Relaxed crystal structures

CePdZnIn (F-43m), relaxed in PBE:
{"group": "F-43m", "cell": {"a": 6.925}, "sites": [["Ce", "4a", 0, 0, 0], ["In", "4b", 0.5, 0.5, 0.5], ["Pd", "4c", 0.25, 0.25, 0.25], ["Zn", "4d", 0.75, 0.75, 0.75]]}

CePdCdIn (F-43m), relaxed in PBE:
{"group": "F-43m", "cell": {"a": 7.117}, "sites": [["Ce", "4a", 0, 0, 0], ["In", "4b", 0.5, 0.5, 0.5], ["Pd", "4c", 0.25, 0.25, 0.25], ["Cd", "4d", 0.75, 0.75, 0.75]]}

Ce2OsIr2Pd (C2/m), relaxed in PBE:
{"group": "C2/m", "cell": {"a": 9.281, "b": 5.434, "c": 5.438, "beta": 125.6}, "sites": [["Ce", "4i", 0.3776, 0, 0.6343], ["Os", "2a", 0, 0, 0], ["Pd", "2c", 0, 0, 0.5], ["Ir", "4e", 0.25, 0.25, 0]]}

Ce2CoRh3 (R-3m), relaxed in PBE:
{"group": "R-3m", "cell": {"a": 5.374, "c": 12.43}, "sites": [["Ce", "6c", 0, 0, 0.3739], ["Co", "3a", 0, 0, 0], ["Rh", "9d", 0.5, 0, 0.5]]}
